Relaxed surfaces of Ba3NiP2 (Pnma)

Miller indices refer to the conventional cell with roughly a = 12.4 Å, b = 4.5 Å, c = 12.7 Å. A slab's termination, or an adsorbate's site, needn't be the most stable one. Unless it was free, the lattice is the bulk crystal's, which may come from another functional.

A (101) slab (24 Ba, 8 Ni and 16 P atoms), relaxed in r2SCAN+rVV10 with the first 24 atoms held:
48
Lattice="4.3734 0 0 0 17.5744 0 0 0 33.2858" pbc="T T F"
Ni 3.28 2.061 12.379
Ba 3.28 14.698 12.803
Ba 3.28 8.732 13.074
P 1.093 2.383 13.451
Ba 3.28 4.939 13.777
P 3.28 11.972 14.25
P 1.093 7.169 14.641
Ni 1.093 13.045 14.569
Ba 3.28 0.534 15.035
P 1.093 15.568 15.03
Ba 1.093 10.393 16.104
Ba 3.28 14.006 16.599
Ba 1.093 3.569 16.687
Ba 3.28 7.181 17.181
P 3.28 2.007 18.256
Ba 1.093 17.041 18.25
P 3.28 10.406 18.645
Ni 3.28 4.529 18.717
P 1.093 5.603 19.036
Ba 1.093 12.635 19.508
P 3.28 15.191 19.835
Ba 1.093 8.842 20.211
Ba 1.093 2.877 20.482
Ni 1.093 15.513 20.907
Ba 1.093 12.116 7.906
Ba 3.28 16.164 8.559
Ba 1.093 8.156 9.475
P 3.28 10.738 9.623
Ni 3.28 13.28 9.912
P 1.093 14.352 10.053
P 3.28 1.308 10.227
Ba 1.093 3.703 10.398
P 3.28 6.334 11.043
Ba 1.093 11.684 11.73
Ba 1.093 17.423 11.702
Ni 1.093 6.677 12.08
Ni 3.28 10.898 21.206
Ba 3.28 0.152 21.584
Ba 3.28 5.89 21.555
P 1.093 11.24 22.242
Ba 3.28 13.871 22.887
P 1.093 16.266 23.059
P 3.28 3.223 23.232
Ni 1.093 4.294 23.374
P 1.093 6.836 23.663
Ba 3.28 9.418 23.811
Ba 1.093 1.41 24.727
Ba 3.28 5.459 25.38

A (111) slab (36 Ba, 12 Ni and 24 P atoms), relaxed in r2SCAN+rVV10 with the first 30 atoms held:
72
Lattice="13.1915 0 0 1.4499 13.0765 0 0 0 29.464" pbc="T T F"
Ba 1.802 2.335 12.512
Ba 3.204 8.013 12.476
P 8.217 3.063 12.687
P 7.874 11.315 12.862
Ba 14.29 12.043 13.037
Ba 12.888 6.365 13.072
Ba 10.822 9.608 13.386
Ba 5.567 1.132 13.506
Ba 11.14 2.954 13.733
Ni 2.551 5.061 13.696
Ba 6.969 8.381 13.993
P 13.745 9.069 14.289
P 4.227 12.874 14.472
P 10.098 6.857 14.645
Ni 6.22 11.273 14.677
Ni 8.422 1.804 14.787
P 4.543 6.22 14.819
P 10.414 0.203 14.992
P 0.896 4.008 15.175
Ba 7.672 4.696 15.471
Ba 3.501 10.122 15.731
Ni 12.091 8.016 15.768
Ba 9.074 11.944 15.958
Ba 3.82 3.468 16.078
Ba 0.352 1.033 16.427
Ba 1.754 6.711 16.392
P 6.767 1.761 16.602
P 6.425 10.014 16.777
Ba 11.438 5.063 16.988
Ba 12.84 10.741 16.952
Ba 6.702 12.857 7.874
Ba 3.357 3.702 8.948
P 9.328 12.388 9.172
Ba 1.137 7.609 9.333
Ba 12.639 11.703 9.309
Ba 7.703 2.404 9.542
Ba 8.592 9.551 10.081
P 4.709 1.333 10.448
Ni 4.291 6.265 10.381
P 1.944 10.271 10.627
P 11.631 8.52 10.687
P 6.249 7.267 10.828
Ni 7.68 12.67 10.802
P 11.818 1.41 11.035
Ni 10.023 2.674 11.266
P 2.399 5.291 11.353
Ba 9.284 5.919 11.468
Ba 4.908 11.547 11.517
Ni 13.446 9.314 11.858
Ba 9.028 0.007 12.162
Ba 5.393 4.582 12.262
Ba 9.248 8.495 17.202
Ba 5.614 13.069 17.302
Ni 1.196 3.762 17.606
Ba 9.733 1.529 17.947
Ba 5.357 7.158 17.996
P 12.243 7.785 18.111
Ni 4.618 10.403 18.198
P 2.824 11.666 18.429
P 8.393 5.81 18.636
Ni 6.961 0.406 18.662
P 12.697 2.806 18.837
P 3.011 4.557 18.777
P 9.932 11.744 19.016
Ni 10.351 6.811 19.083
Ba 6.05 3.525 19.383
Ba 6.938 10.673 19.922
Ba 13.504 5.468 20.131
Ba 2.003 1.373 20.155
P 5.314 0.689 20.292
Ba 11.285 9.375 20.516
Ba 7.939 0.219 21.59

A (212) slab (48 Ba, 16 Ni and 32 P atoms), relaxed in r2SCAN+rVV10 with the first 42 atoms held:
96
Lattice="15.2117 0 0 5.0294 14.3241 0 0 0 28.3443" pbc="T T F"
Ni 15.79 5.968 11.934
Ni 6.904 13.128 11.939
P 11.544 1.332 11.986
P 12.427 10.788 11.985
Ba 14.47 3.003 12.238
Ba 15.159 12.714 12.227
P 2.307 4.102 12.26
Ba 5.709 10.118 12.319
Ba 11.171 7.976 12.43
Ba 19.129 13.498 12.815
Ba 9.379 11.356 12.926
P 7.752 3.049 12.985
Ba 10.8 4.148 13.006
Ba 15.141 8.76 13.017
Ni 9.48 1.182 13.311
P 13.727 5.818 13.259
Ni 8.185 8.347 13.306
P 17.873 10.687 13.26
Ba 6.494 0.238 13.429
Ba 2.524 1.139 13.813
P 6.121 7.275 14.099
P 6.453 12.412 14.245
Ba 5.02 4.223 14.531
Ba 16.262 5.125 14.916
Ni 13.276 4.18 15.034
Ni 4.389 11.34 15.038
P 9.912 9 15.085
P 14.059 13.869 15.085
Ba 11.956 1.215 15.338
Ba 12.645 10.927 15.327
P 15.004 2.314 15.359
Ba 3.194 8.331 15.419
Ba 8.656 6.188 15.529
Ba 16.614 11.711 15.915
Ba 6.865 9.569 16.025
P 5.238 1.261 16.085
Ba 8.285 2.36 16.106
Ba 12.626 6.973 16.117
P 11.212 4.031 16.359
Ni 5.67 6.559 16.406
P 15.358 8.899 16.359
Ni 11.995 13.719 16.41
P 10.987 10.006 8.233
Ba 5.493 8.882 8.423
Ba 9.528 7.384 8.468
Ba 12.621 0.279 8.997
Ba 1.82 4.78 9.149
Ba 13.932 9.865 9.072
Ba 8.337 11.667 9.13
P 15.145 12.759 9.122
P 14.16 2.976 9.18
Ba 1.408 0.804 9.3
Ba 11.977 12.808 9.338
Ni 4.45 0.405 9.421
P 4.889 6.15 9.447
Ni 3.112 7.533 9.427
Ba 13.375 5.888 9.764
P 10.509 4.853 9.985
Ba 17.582 10.689 10.018
Ba 9.143 2.044 10.136
P 5.24 12.355 10.075
P 16.186 7.648 10.207
Ni 12.01 3.055 10.256
Ni 10.743 9.966 10.441
Ba 4.982 3.023 10.687
P 8.576 9.033 11.076
P 8.794 14.129 11.32
Ba 7.506 5.991 11.394
Ba 3.509 6.997 12.135
Ba 9.065 12.69 16.209
P 3.779 5.557 17.024
Ba 5.068 13.696 16.951
P 3.997 10.654 17.269
Ba 2.562 2.339 17.658
Ni 17.042 9.721 17.904
Ni 10.746 2.308 18.088
P 11.599 12.039 18.138
Ba 13.613 3.318 18.209
P 7.334 7.332 18.269
Ba 10.203 8.998 18.327
P 12.246 0.51 18.36
Ba 14.41 13.799 18.58
Ni 3.095 4.958 18.923
Ni 9.461 12.154 18.918
P 7.684 13.537 18.897
Ba 6.136 4.559 19.044
Ba 15.808 6.879 19.007
Ba 5.724 0.583 19.195
P 8.596 2.386 19.165
P 12.64 6.928 19.222
Ba 4.236 8.02 19.214
Ba 10.134 5.084 19.347
Ba 13.853 9.822 19.272
Ba 7.081 10.805 19.922
Ba 18.257 12.303 19.877
P 16.799 9.681 20.111

A (113) slab (48 Ba, 16 Ni and 32 P atoms), relaxed in r2SCAN+rVV10 with the first 40 atoms held:
96
Lattice="13.1915 0 0 4.3497 17.5268 0 0 0 27.7381" pbc="T T F"
P 5.246 12.13 11.675
Ba 8.467 7.389 11.818
P 11.117 9.482 11.947
Ba 4.951 2.739 11.982
P 5.677 5.763 12.085
Ba 8.169 11.243 12.241
Ba 12.022 12.613 12.246
P 8.893 14.268 12.344
P 14.448 14.915 12.473
Ba 10.822 0.413 12.575
Ba 11.319 16.57 12.571
P 13.314 5.893 12.732
Ba 14.04 8.917 12.835
P 7.874 2.174 12.87
Ba 10.524 4.267 12.999
P 4.903 17.053 13.142
Ni 11.321 7.417 13.263
Ba 1.098 2.747 13.352
Ni 5.451 10.819 13.742
Ba 15.788 12.264 13.768
Ba 6.103 14.004 13.971
Ni 16.44 15.45 13.996
Ba 3.252 5.995 14.387
Ni 6.22 1.325 14.475
P 3.796 9.216 14.596
Ba 7.017 4.475 14.739
P 9.667 6.568 14.868
Ba 7.851 17.352 14.903
P 4.227 2.849 15.006
Ba 6.719 8.329 15.163
Ba 10.572 9.699 15.167
P 7.443 11.354 15.265
P 12.998 12.001 15.394
Ba 9.869 13.656 15.492
Ba 13.722 15.025 15.497
P 11.864 2.979 15.653
Ba 12.59 6.003 15.756
P 10.774 16.787 15.791
Ba 9.074 1.353 15.92
P 16.645 14.139 16.064
Ba 1.323 0.169 8.042
Ba 15.257 11.274 8.596
Ba 10.48 9.945 8.731
Ba 6.232 11.836 8.717
Ni 8.496 16.433 8.656
Ba 6.406 5.964 8.938
Ba 12.092 3.197 9.044
P 6.778 14.984 9.016
Ni 8.828 7.073 9.113
P 7.521 8.953 9.169
P 12.579 12.254 9.257
Ba 9.771 14.103 9.264
Ba 13.564 15.407 9.332
P 10.454 17.189 9.476
P 11.55 0.31 9.575
Ba 8.35 1.876 9.688
P 9.239 4.935 9.923
P 14.62 8.693 9.855
Ba 11.955 6.981 10.205
P 1.656 2.439 10.329
Ni 12.825 10.123 10.338
Ba 2.347 5.58 10.455
Ba 4 15.035 10.778
Ni 6.989 13.731 10.933
Ni 0.207 0.78 10.988
Ba 7.612 17.021 11.253
Ba 4.612 8.984 11.364
Ni 7.566 4.303 11.534
Ni 9.975 4.439 16.204
Ba 17.279 17.285 16.374
Ba 14.279 9.248 16.485
Ni 4.142 7.962 16.75
Ni 14.902 12.537 16.805
Ba 4.699 11.233 16.96
Ba 2.003 3.162 17.283
P 2.694 6.303 17.409
Ni 9.066 16.146 17.4
Ba 5.587 1.761 17.533
P 8.302 3.807 17.815
P 2.922 0.049 17.883
Ba 9.191 6.866 18.05
P 5.991 8.432 18.163
P 11.437 9.08 18.262
Ba 8.327 10.861 18.406
Ba 12.12 12.166 18.474
P 9.312 14.015 18.481
Ni 8.713 1.669 18.625
P 14.37 17.316 18.569
Ba 5.449 5.545 18.694
P 15.113 11.285 18.722
Ba 11.135 2.778 18.8
Ba 15.659 14.433 19.021
Ba 11.411 16.324 19.007
Ni 13.395 9.835 19.082
Ba 6.634 14.995 19.142
Ba 3.027 8.573 19.696

A (013) slab (48 Ba, 16 Ni and 32 P atoms), relaxed in r2SCAN+rVV10 with the first 48 atoms held:
96
Lattice="12.4455 0 0 0 18.0585 0 0 0 26.0371" pbc="T T F"
P 6.788 8.703 10.905
P 11.88 17.732 10.905
Ni 4.672 2.784 11.011
P 9.886 5.749 10.964
Ni 1.551 11.813 11.011
P 8.782 14.779 10.964
Ba 9.887 8.859 11.07
Ba 8.781 17.888 11.07
Ba 11.688 2.931 11.166
Ba 6.98 11.96 11.166
Ba 4.748 6.033 11.264
Ba 1.475 15.062 11.264
Ba 7.697 3.499 11.768
Ba 10.971 12.529 11.768
Ba 0.757 6.602 11.866
Ba 5.466 15.631 11.866
Ba 2.558 0.673 11.962
Ni 7.774 6.749 12.021
Ba 3.664 9.703 11.962
Ni 10.894 15.778 12.021
P 5.657 0.829 12.127
P 2.56 3.783 12.068
P 0.566 9.859 12.127
P 3.663 12.812 12.068
P 6.788 5.526 13.91
P 11.88 14.555 13.91
P 9.886 2.572 13.969
Ni 1.551 8.636 14.016
P 8.782 11.601 13.969
Ni 4.672 17.665 14.016
Ba 9.887 5.682 14.075
Ba 8.781 14.711 14.075
Ba 6.98 8.782 14.172
Ba 11.688 17.812 14.172
Ba 4.748 2.856 14.269
Ba 1.475 11.885 14.269
Ba 7.697 0.322 14.773
Ba 10.971 9.351 14.773
Ba 0.757 3.424 14.871
Ba 5.466 12.453 14.871
Ni 7.774 3.571 15.026
Ba 3.664 6.525 14.967
Ni 10.894 12.6 15.026
Ba 2.558 15.554 14.967
P 2.56 0.606 15.073
P 0.566 6.681 15.132
P 3.663 9.635 15.073
P 5.657 15.71 15.132
Ba 8.892 2.577 7.129
Ba 9.776 11.606 7.129
P 9.815 8.811 8.035
P 8.853 17.84 8.035
P 11.767 2.725 8.113
Ba 11.607 6.022 8.138
Ba 5.235 8.958 8.057
P 6.901 11.755 8.113
Ba 7.061 15.051 8.138
Ba 0.988 17.987 8.057
Ni 4.46 5.808 8.54
Ni 1.763 14.837 8.54
Ba 2.485 3.908 8.82
Ba 7.789 6.428 8.83
Ba 3.738 12.937 8.82
Ba 10.879 15.457 8.83
Ba 5.592 0.713 8.912
P 2.636 7.16 8.912
Ba 0.631 9.742 8.912
P 3.586 16.189 8.912
Ni 10.792 0.724 8.952
Ni 7.877 9.754 8.952
P 5.656 3.883 9.102
P 0.567 12.912 9.102
P 6.79 2.472 16.935
P 11.878 11.501 16.935
Ni 1.654 5.631 17.085
Ba 6.853 5.642 17.125
P 8.859 8.224 17.125
Ni 4.569 14.66 17.085
Ba 11.815 14.671 17.125
P 9.809 17.253 17.125
Ba 9.961 2.447 17.218
Ba 1.566 8.956 17.207
Ba 8.708 11.477 17.218
Ba 4.657 17.985 17.207
Ni 7.986 0.547 17.497
Ni 10.683 9.577 17.497
Ba 0.838 0.333 17.899
P 0.679 3.629 17.924
Ba 5.385 9.362 17.899
P 5.544 12.659 17.924
Ba 11.458 6.426 17.981
P 3.592 6.573 18.002
Ba 7.211 15.455 17.981
P 2.631 15.603 18.002
Ba 3.554 3.778 18.908
Ba 2.669 12.807 18.908

A (310) slab (48 Ba, 16 Ni and 32 P atoms), relaxed in r2SCAN+rVV10 with the first 36 atoms held:
96
Lattice="12.4085 0 0 0 18.0839 0 0 0 27.1367" pbc="T T F"
Ba 10.893 17.812 11.514
Ba 11.721 5.647 11.628
P 0.275 2.555 11.711
P 10.147 8.638 11.653
Ba 3.716 11.596 11.712
Ni 4.475 14.637 11.684
P 6.479 4.901 12.416
Ni 10.679 10.903 12.443
Ba 9.92 13.944 12.415
Ba 5.517 1.808 12.498
P 3.943 16.901 12.474
Ba 4.689 7.728 12.613
Ba 7.719 10.356 13.019
Ba 6.892 16.276 13.133
P 8.465 1.183 13.158
Ba 2.488 4.14 13.217
Ni 1.729 7.181 13.189
P 5.93 13.183 13.216
Ni 7.933 3.447 13.948
Ba 8.693 6.488 13.92
P 12.134 15.529 13.92
P 2.261 9.446 13.979
Ba 0.688 12.437 14.003
Ba 1.515 0.272 14.118
Ba 10.893 2.901 14.524
Ba 11.721 8.82 14.638
P 0.275 5.728 14.721
P 10.147 11.811 14.663
Ba 3.716 14.769 14.722
Ni 4.475 17.81 14.694
P 6.479 8.074 15.425
Ba 9.92 17.116 15.424
P 3.943 1.99 15.484
Ba 5.517 4.981 15.508
Ni 10.679 14.076 15.453
Ba 4.689 10.901 15.622
Ba 12.078 6.234 6.809
Ba 8.816 0.001 7.865
P 2.074 4.257 8.04
P 0.145 8.847 8.165
Ba 1.715 11.784 8.167
Ni 8.084 15.32 8.432
Ba 3.008 7.535 8.474
Ba 10.888 14.821 8.48
Ba 11.8 2.878 8.567
P 12.097 17.657 8.659
P 10.025 5.64 8.895
Ba 10.089 10.451 9.048
Ni 4.413 11.453 9.174
Ba 4.936 4.271 9.441
Ba 5.323 16.591 9.364
P 6.455 1.455 9.505
Ni 10.87 7.756 9.502
P 3.836 13.73 9.54
Ba 2.282 1.202 9.623
P 5.468 9.624 9.797
Ba 7.742 7.325 10.047
Ba 6.794 13.001 9.978
Ni 1.764 4.372 10.216
P 8.436 16.184 10.361
P 12.023 12.376 10.724
Ba 8.644 3.295 10.78
Ni 7.842 0.217 10.953
Ba 1.504 15.284 10.968
Ba 0.747 9.33 11.146
P 2.33 6.344 11.19
P 8.535 4.284 15.946
Ba 6.951 1.298 15.991
Ni 1.638 10.411 16.184
Ba 7.708 13.428 16.169
Ba 2.439 7.334 16.357
P 5.818 16.336 16.413
P 2.232 12.528 16.776
Ni 7.969 6.256 16.921
Ba 1.538 3.304 17.09
Ba 0.59 15.712 17.158
P 11.672 1.005 17.339
Ba 8.487 9.427 17.514
Ni 4.666 2.873 17.634
P 0.251 9.174 17.632
P 10.04 14.982 17.597
Ba 11.14 6.357 17.695
Ba 11.528 12.122 17.773
Ni 10.617 17.259 17.963
Ba 3.885 0.178 18.089
P 3.821 4.989 18.242
P 5.892 11.056 18.478
Ba 5.596 7.751 18.57
Ba 9.212 3.094 18.662
Ni 1.879 13.393 18.705
Ba 4.684 13.892 18.657
P 6.349 1.782 18.972
Ba 7.919 16.928 18.969
P 8.278 6.372 19.097
Ba 2.612 10.628 19.271
Ba 5.874 4.395 20.328

A (100) slab (12 Ba, 4 Ni and 8 P atoms), relaxed in r2SCAN+rVV10 with the first 8 atoms held:
24
Lattice="4.3734 0 0 0 12.4085 0 0 0 27.1141" pbc="T T F"
Ni 3.28 4.475 12.006
Ba 1.093 6.892 12.082
Ba 3.28 1.515 12.8
P 1.093 3.943 12.991
P 3.28 8.465 14.123
Ba 1.093 10.893 14.314
Ba 3.28 5.517 15.032
Ni 1.093 7.933 15.108
Ba 1.093 6.996 7.97
P 3.28 9.371 8.007
Ni 1.093 9.793 8.45
Ba 3.28 12.349 8.482
Ba 1.093 3.451 9.916
P 3.28 5.662 10.036
P 1.093 12.39 10.938
Ba 3.28 9.966 11.047
Ba 1.093 2.442 16.067
P 3.28 0.018 16.176
P 1.093 6.747 17.078
Ba 3.28 8.957 17.198
Ba 1.093 0.059 18.633
Ni 3.28 2.615 18.664
P 1.093 3.038 19.107
Ba 3.28 5.412 19.144

A (311) slab (48 Ba, 16 Ni and 32 P atoms), relaxed in r2SCAN+rVV10 with the first 38 atoms held:
96
Lattice="13.1566 0 0 -4.3613 17.5502 0 0 0 27.0995" pbc="T T F"
P 5.02 15.123 11.366
P 12.114 2.103 11.49
Ba 1.739 3.439 11.544
Ba -2.519 11.188 11.531
Ba -3.193 17.121 11.837
P 3.95 0.906 11.891
Ba 1.066 9.371 11.85
P 6.683 5.436 12.015
P -1.558 14.34 12.144
Ba 9.098 3.124 12.245
Ba 10.446 7.155 12.176
Ba 6.863 8.668 12.161
Ni 11.889 4.38 12.383
P 7.621 11.938 12.556
Ba 3.868 6.371 12.956
Ni 3.857 9.501 13.108
Ni 6.392 13.966 13.198
Ba 6.381 17.097 13.35
P 2.628 11.53 13.75
Ni 2.721 1.537 13.923
Ba 5.513 2.794 14.061
Ba 3.386 14.799 14.145
Ba -0.197 16.312 14.129
P -1.349 9.127 14.162
P 7.928 0.481 14.291
P 10.661 5.011 14.415
Ba 0.285 6.347 14.469
Ba 9.183 14.097 14.456
Ba -0.285 2.479 14.762
P 2.496 3.815 14.816
Ba -0.388 12.279 14.775
P 5.229 8.345 14.94
Ba 8.993 10.063 15.101
Ba 5.41 11.576 15.086
P -3.012 17.248 15.069
Ba 7.644 6.032 15.17
Ni 10.436 7.289 15.308
P 6.167 14.846 15.481
Ba 7.38 9.314 7.299
P 5.394 6.839 8.094
Ba 3.643 9.758 8.262
Ba 3.802 14.217 8.317
Ba 3.204 0.455 8.397
P 1.659 3.097 8.542
Ba -1.189 8.713 8.539
P 6.146 11.683 8.627
Ba 2.32 6.112 8.731
Ni 1.154 13.256 8.758
Ba -1.728 14.167 8.939
P -3.962 16.757 8.85
Ba 11.828 3.961 8.978
Ba 8.149 5.928 9.134
P 0.998 15.536 9.127
P 8.441 2.654 9.245
P 0.625 11.181 9.164
Ba 10.618 0.274 9.261
Ni 0.318 1.453 9.463
Ba 5.447 3.656 9.581
P 9.166 9.211 9.736
Ba 7.702 14.021 10.097
Ni 5.247 6.879 10.285
Ni 7.716 10.959 10.259
Ba 6.984 0.016 10.961
P -0.093 6.135 11.023
P 3.96 8.629 11.042
Ni -0.238 16.218 11.031
Ba 4.746 11.876 11.348
Ba 1.325 13.47 11.468
Ni 4.936 16.905 16.023
Ba 9.476 2.549 16.113
Ba 2.479 9.334 16.087
Ni 2.494 12.445 16.094
P 1.224 14.257 16.529
Ni 1.179 4.391 16.815
Ba 6.267 0.237 17.051
Ba 3.918 5.589 17.099
Ba 2.665 1.746 17.209
P 6.41 3.52 17.27
P -2.789 12.006 17.324
P 1.042 6.658 17.428
P 9.137 7.771 17.383
Ba -1.182 9.07 17.372
Ba 7.713 17.28 17.644
P -0.097 2.734 17.775
Ni 9.197 10.083 17.769
P 3.942 11.57 17.836
Ba -1.772 14.942 17.751
Ba 11.531 5.308 17.92
Ba 6.148 9.013 18.008
P 9.06 0.295 18.178
Ba 7.516 12.788 18.224
Ba 4.13 14.746 18.163
Ni 7.97 2.288 18.289
Ni 1.009 15.121 18.475
Ba 1.14 12.302 19.006
Ba 7.732 5.223 19.329

A (010) slab (36 Ba, 12 Ni and 24 P atoms), relaxed in r2SCAN+rVV10 with the first 24 atoms held:
72
Lattice="12.4455 0 0 0 12.4085 0 0 0 26.7335" pbc="T T F"
P 6.788 2.261 12.273
Ba 9.887 2.488 12.273
Ba 3.664 3.716 12.273
P 0.566 3.943 12.273
P 8.782 6.479 12.273
Ba 1.475 6.892 12.273
Ba 5.466 7.719 12.273
Ni 10.894 7.933 12.273
Ni 4.672 10.679 12.273
Ba 11.688 10.893 12.273
Ba 7.697 11.721 12.273
P 2.56 12.134 12.273
P 9.886 0.275 14.46
Ba 4.748 0.688 14.46
Ba 0.757 1.515 14.46
Ni 7.774 1.729 14.46
Ni 1.551 4.475 14.46
Ba 6.98 4.689 14.46
Ba 10.971 5.517 14.46
P 3.663 5.93 14.46
P 11.88 8.465 14.46
Ba 8.781 8.693 14.46
Ba 2.558 9.92 14.46
P 5.657 10.147 14.46
Ba 3.344 2.989 7.451
Ba 9.567 3.215 7.451
Ba 1.015 6.747 7.768
Ba 7.237 11.866 7.768
Ba 5.487 7.778 7.938
Ba 11.71 10.835 7.938
P 8.689 6.557 7.976
P 2.467 12.056 7.976
P 6.589 2.347 8.215
P 0.366 3.857 8.215
Ni 10.518 7.75 8.381
Ni 4.295 10.863 8.381
P 9.701 0.379 9.732
P 3.478 5.825 9.732
Ba 0.577 1.429 10.024
Ba 6.799 4.775 10.024
Ni 7.85 1.736 10.106
Ni 1.627 4.468 10.106
P 11.853 8.478 10.107
P 5.631 10.135 10.107
Ba 4.676 0.769 10.234
Ba 10.898 5.435 10.234
Ba 8.715 8.848 10.155
Ba 2.493 9.765 10.155
Ba 1.547 6.974 16.499
Ba 7.77 11.639 16.499
P 6.815 2.273 16.626
Ba 9.953 2.644 16.579
Ba 3.73 3.56 16.579
P 0.592 3.931 16.626
Ni 10.818 7.94 16.627
Ni 4.595 10.673 16.627
Ba 5.646 7.633 16.71
Ba 11.869 10.98 16.71
P 8.967 6.583 17.002
P 2.745 12.03 17.002
Ni 8.15 1.546 18.353
Ni 1.928 4.659 18.353
P 12.08 8.551 18.518
P 5.857 10.061 18.518
P 9.979 0.353 18.757
Ba 0.736 1.574 18.796
Ba 6.958 4.63 18.796
P 3.756 5.851 18.757
Ba 5.208 0.543 18.965
Ba 11.431 5.661 18.965
Ba 2.879 9.193 19.282
Ba 9.102 9.419 19.282

A (210) slab (36 Ba, 12 Ni and 24 P atoms), relaxed in r2SCAN+rVV10 with the first 28 atoms held:
72
Lattice="12.4085 0 0 0 15.2117 0 0 0 26.4411" pbc="T T F"
Ba 11.721 5.771 11.385
Ba 6.892 13.377 11.385
Ba 5.517 1.835 11.478
Ba 0.688 9.441 11.478
P 8.465 1.091 12.001
P 6.479 4.883 12.009
P 10.147 8.697 12.001
P 12.134 12.489 12.009
Ba 2.488 3.979 12.644
Ba 3.716 11.585 12.644
Ba 1.515 0.009 12.761
Ba 4.689 7.615 12.761
Ni 7.933 3.155 13.223
Ni 1.729 6.965 13.218
Ni 10.679 10.761 13.223
Ni 4.475 14.571 13.218
Ba 10.893 2.505 13.68
Ba 7.719 10.111 13.68
Ba 8.693 6.141 13.797
Ba 9.92 13.747 13.797
P 3.943 1.423 14.44
P 0.275 5.238 14.432
P 2.261 9.029 14.44
P 5.93 12.843 14.432
Ba 6.892 0.68 14.963
Ba 11.721 8.285 14.963
Ba 5.517 4.35 15.056
Ba 0.688 11.956 15.056
Ba 0.228 6.523 7.725
Ba 5.976 14.129 7.725
P 6.099 1.894 8.549
P 0.105 9.5 8.549
Ba 2.887 1.304 8.729
Ba 3.317 8.91 8.729
P 9.895 6.38 8.851
P 8.718 13.986 8.851
Ba 4.741 4.869 9.202
Ba 1.463 12.475 9.202
Ni 7.817 0.644 9.705
Ba 8.649 3.518 9.687
Ni 10.796 8.25 9.705
Ba 9.964 11.124 9.687
Ni 1.742 4.508 10.016
Ni 4.463 12.114 10.016
Ba 10.978 0.118 10.231
Ba 7.635 7.724 10.231
P 0.591 2.647 10.489
P 5.613 10.253 10.489
P 2.387 6.569 10.825
P 3.817 14.175 10.825
P 8.591 3.552 15.616
P 10.022 11.158 15.616
P 6.795 7.473 15.952
P 11.818 15.079 15.952
Ba 1.43 2.396 16.21
Ba 4.774 10.002 16.21
Ni 7.946 5.613 16.425
Ni 10.667 13.219 16.425
Ni 4.592 1.871 16.736
Ni 1.613 9.476 16.736
Ba 2.445 6.603 16.754
Ba 3.759 14.209 16.754
Ba 10.945 5.251 17.239
Ba 7.667 12.857 17.239
P 3.691 3.74 17.59
P 2.514 11.346 17.59
Ba 9.521 1.211 17.712
Ba 9.091 8.816 17.712
P 6.31 0.621 17.892
P 12.303 8.226 17.892
Ba 6.432 3.598 18.716
Ba 12.181 11.204 18.716
